Relaxed structures: Fm-3m SrS(100) on Fm-3m MgO(100)

5 cells of SrS(100) on 10 of MgO(100), with [031] along [01-2]; the film is strained by −1.8% and −1.8% in the plane and +0.8% along its normal. The learned potential PET-MAD placed the film on the substrate, for up to three pairs of terminations. DFT then relaxed up to 6 Å on each side of the interface, with the rest of the substrate held and the rest of the film rigid, and the same atoms of each slab alone.

The interface (90 Mg, 90 O, 30 S and 30 Sr atoms), relaxed in r2SCAN+rVV10:
240
Lattice="2.9591 8.8772 0 -8.8772 2.9591 0 0 0 48" pbc="T T F"
O -4.441 1.479 6.562
O -1.482 1.479 6.562
Mg -5.921 2.959 6.578
Mg -2.962 2.959 6.578
Mg -0.003 2.959 6.578
O -7.4 4.438 6.562
O -4.441 4.438 6.562
O -1.482 4.438 6.562
O 1.477 4.438 6.562
Mg -5.921 5.918 6.578
Mg -2.962 5.918 6.578
Mg -0.003 5.918 6.578
O -4.441 7.397 6.562
O -1.482 7.397 6.562
O 1.477 7.397 6.562
Mg -5.921 8.877 6.578
Mg -2.962 8.877 6.578
Mg -0.003 8.877 6.578
Mg 2.956 8.877 6.578
O -4.441 10.357 6.562
Mg -4.441 1.479 8.666
Mg -1.482 1.479 8.666
O -5.921 2.959 8.685
O -2.962 2.959 8.685
O -0.003 2.958 8.685
Mg -7.4 4.439 8.666
Mg -4.441 4.439 8.666
Mg -1.482 4.439 8.666
Mg 1.477 4.439 8.666
O -5.921 5.918 8.685
O -2.962 5.918 8.685
O -0.003 5.918 8.685
Mg -4.441 7.397 8.666
Mg -1.482 7.397 8.666
Mg 1.477 7.397 8.666
O -5.921 8.877 8.685
O -2.962 8.877 8.685
O -0.003 8.877 8.685
O 2.956 8.877 8.685
Mg -4.441 10.357 8.666
O -1.481 1.479 10.778
Mg -5.92 2.959 10.761
Mg -2.961 2.959 10.761
Mg -0.002 2.959 10.761
O -7.399 4.438 10.778
O -4.44 4.438 10.778
O -1.481 4.438 10.778
O 1.478 4.438 10.778
Mg -5.92 5.918 10.761
Mg -2.961 5.918 10.761
Mg -0.002 5.918 10.761
O -4.44 7.397 10.778
O -1.481 7.397 10.778
O 1.478 7.397 10.778
Mg -5.92 8.877 10.761
Mg -2.961 8.877 10.761
Mg -0.002 8.877 10.761
Mg 2.957 8.877 10.761
O -4.44 10.356 10.778
O -1.481 10.356 10.778
O 0 0 12.861
Mg -4.439 1.48 12.861
Mg -1.48 1.48 12.861
O -5.918 2.959 12.861
O -2.959 2.959 12.861
O 0 2.959 12.861
Mg -7.398 4.439 12.861
Mg -4.439 4.439 12.861
Mg -1.48 4.439 12.861
Mg 1.48 4.439 12.861
O -5.918 5.918 12.861
O -2.959 5.918 12.861
O 0 5.918 12.861
Mg -4.439 7.398 12.861
Mg -1.479 7.398 12.861
Mg 1.48 7.398 12.861
O -5.918 8.877 12.861
O -2.959 8.877 12.861
O 0 8.877 12.861
Mg -4.439 10.357 12.861
Mg 0 0 14.953
O -4.439 1.48 14.953
O -1.48 1.48 14.953
Mg -5.918 2.959 14.953
Mg -2.959 2.959 14.953
Mg 0 2.959 14.953
O -7.398 4.439 14.953
O -4.439 4.439 14.953
O -1.48 4.439 14.953
O 1.48 4.439 14.953
Mg -5.918 5.918 14.953
Mg -2.959 5.918 14.953
Mg 0 5.918 14.953
O -4.439 7.398 14.953
O -1.479 7.398 14.953
O 1.48 7.398 14.953
Mg -5.918 8.877 14.953
Mg -2.959 8.877 14.953
Mg 0 8.877 14.953
O -4.439 10.357 14.953
O 0 0 17.046
Mg -4.439 1.479 17.046
Mg -1.48 1.48 17.046
O -5.918 2.959 17.046
O -2.959 2.959 17.046
O 0 2.959 17.046
Mg -7.398 4.439 17.046
Mg -4.439 4.439 17.046
Mg -1.48 4.439 17.046
Mg 1.48 4.439 17.046
O -5.918 5.918 17.046
O -2.959 5.918 17.046
O 0 5.918 17.046
Mg -4.439 7.398 17.046
Mg -1.479 7.398 17.046
Mg 1.48 7.398 17.046
O -5.918 8.877 17.046
O -2.959 8.877 17.046
O 0 8.877 17.046
Mg -4.439 10.357 17.046
O -1.493 1.477 19.139
Mg -5.909 2.945 19.133
Mg -2.96 2.958 19.148
Mg -0.009 2.971 19.128
O -7.397 4.438 19.115
O -4.426 4.44 19.141
O 1.479 4.451 19.138
Mg -5.905 5.926 19.13
Mg -5.916 8.877 19.148
Mg 2.947 8.868 19.131
O -4.436 10.344 19.142
O -1.482 4.452 19.153
Mg -2.948 5.926 19.159
Mg -0.007 5.931 19.158
O -4.425 7.4 19.155
O -1.48 7.399 19.171
O 1.467 7.396 19.154
Mg -2.952 8.867 19.16
Mg -0.012 8.871 19.159
O -1.478 10.344 19.156
Mg -7.397 4.437 21.147
Mg -1.499 1.482 21.226
O -5.915 2.937 21.191
O -2.961 2.959 21.247
O -0.005 2.978 21.176
Mg -4.421 4.436 21.229
Mg 1.484 4.456 21.221
O -5.897 5.921 21.182
O -5.915 8.877 21.247
O 2.94 8.872 21.185
Mg -4.44 10.337 21.233
Mg -1.471 4.464 21.277
O -2.94 5.922 21.316
O -0.002 5.939 21.311
Mg -4.413 7.389 21.284
Mg 1.456 7.407 21.281
O -2.956 8.858 21.324
O -0.02 8.876 21.318
Mg -1.489 10.332 21.289
Mg -1.479 7.4 21.35
Mg 0.053 2.939 23.193
Mg -8.857 3.015 23.207
Mg -5.975 2.986 23.219
O -7.402 4.441 23.158
Mg -5.945 5.863 23.204
O -1.435 1.521 23.314
Mg -2.955 2.964 23.313
O -4.481 4.403 23.317
O -7.362 7.353 23.302
Mg -5.923 8.872 23.314
O -4.481 10.399 23.33
O -1.432 4.385 23.434
O 1.535 7.438 23.442
O -4.479 1.539 23.468
Mg -2.99 5.847 23.529
Mg 0.071 5.879 23.511
O -4.497 7.35 23.459
Mg 0.042 8.945 23.539
Mg -3.027 8.91 23.551
O -1.473 7.393 23.669
S -3.195 5.022 26.337
S 0.915 5.587 26.338
S -3.753 9.133 26.343
S 0.352 9.689 26.34
Sr -4.941 2.607 26.354
Sr -0.856 3.226 26.361
S -7.333 4.398 26.357
Sr -5.546 6.797 26.357
Sr -1.423 7.358 26.352
Sr -6.163 10.881 26.357
S -4.957 2.625 29.345
S -0.838 3.211 29.343
Sr -7.335 4.398 29.34
S -5.563 6.778 29.344
S -6.15 10.898 29.344
Sr -3.196 5.001 29.353
Sr 0.937 5.581 29.352
S -1.42 7.356 29.38
Sr -3.774 9.134 29.355
Sr 0.357 9.712 29.354
Sr -4.969 2.622 32.376
Sr -0.826 3.214 32.376
S -7.336 4.398 32.376
S -3.194 4.989 32.376
S 0.949 5.581 32.376
Sr -5.561 6.765 32.376
Sr -1.418 7.357 32.376
S -3.785 9.132 32.376
S 0.357 9.724 32.376
Sr -6.153 10.908 32.376
S -4.969 2.622 35.413
S -0.826 3.214 35.413
Sr -7.336 4.398 35.413
Sr -3.194 4.989 35.413
Sr 0.949 5.581 35.413
S -5.561 6.765 35.413
S -1.418 7.357 35.413
Sr -3.785 9.132 35.413
Sr 0.357 9.724 35.413
S -6.153 10.908 35.413
S -7.333 4.401 38.434
S -3.19 4.993 38.434
S 0.953 5.585 38.434
S -3.782 9.136 38.434
S 0.361 9.728 38.434
Sr -4.966 2.624 38.45
Sr -0.823 3.216 38.45
Sr -5.558 6.767 38.45
Sr -1.415 7.359 38.45
Sr -6.149 10.91 38.45
Sr -7.332 4.399 41.411
Sr -3.189 4.991 41.411
Sr 0.953 5.583 41.411
Sr -3.781 9.133 41.411
Sr 0.361 9.725 41.411
S -4.965 2.624 41.456
S -0.823 3.216 41.456
S -5.557 6.767 41.456
S -1.414 7.359 41.456
S -6.149 10.91 41.456

The strained slab of Fm-3m SrS(100) alone (30 S and 30 Sr atoms), relaxed in r2SCAN+rVV10:
60
Lattice="2.9591 8.8772 0 -8.8772 2.9591 0 0 0 28.8" pbc="T T F"
S -7.331 4.394 6.837
S -3.188 4.985 6.837
S 0.954 5.575 6.838
S -3.781 9.129 6.837
S 0.363 9.722 6.837
Sr -4.963 2.618 6.885
Sr -0.821 3.21 6.882
Sr -5.555 6.761 6.884
Sr -1.413 7.353 6.882
Sr -6.146 10.903 6.883
Sr -7.333 4.392 9.844
Sr -3.189 4.986 9.843
Sr 0.951 5.579 9.845
Sr -3.784 9.127 9.844
Sr 0.361 9.721 9.845
S -4.966 2.619 9.861
S -0.823 3.212 9.862
S -5.559 6.761 9.862
S -1.416 7.354 9.862
S -6.15 10.904 9.863
Sr -4.966 2.618 12.884
Sr -0.824 3.21 12.884
S -7.334 4.394 12.884
S -3.191 4.985 12.884
S 0.952 5.577 12.884
Sr -5.558 6.761 12.884
Sr -1.416 7.353 12.884
S -3.783 9.128 12.884
S 0.36 9.72 12.884
Sr -6.15 10.903 12.884
S -4.966 2.618 15.921
S -0.824 3.21 15.921
Sr -7.334 4.394 15.921
Sr -3.191 4.985 15.921
Sr 0.952 5.577 15.921
S -5.558 6.761 15.921
S -1.416 7.353 15.921
Sr -3.783 9.128 15.921
Sr 0.36 9.72 15.921
S -6.15 10.903 15.921
S -7.33 4.397 18.942
S -3.188 4.989 18.942
S 0.955 5.581 18.942
S -3.779 9.132 18.942
S 0.363 9.724 18.942
Sr -4.963 2.62 18.958
Sr -0.82 3.212 18.958
Sr -5.555 6.763 18.958
Sr -1.412 7.355 18.958
Sr -6.147 10.906 18.958
Sr -7.33 4.395 21.919
Sr -3.187 4.987 21.919
Sr 0.956 5.579 21.919
Sr -3.779 9.129 21.919
Sr 0.364 9.721 21.919
S -4.963 2.62 21.963
S -0.82 3.212 21.963
S -5.554 6.763 21.963
S -1.412 7.355 21.963
S -6.146 10.905 21.963
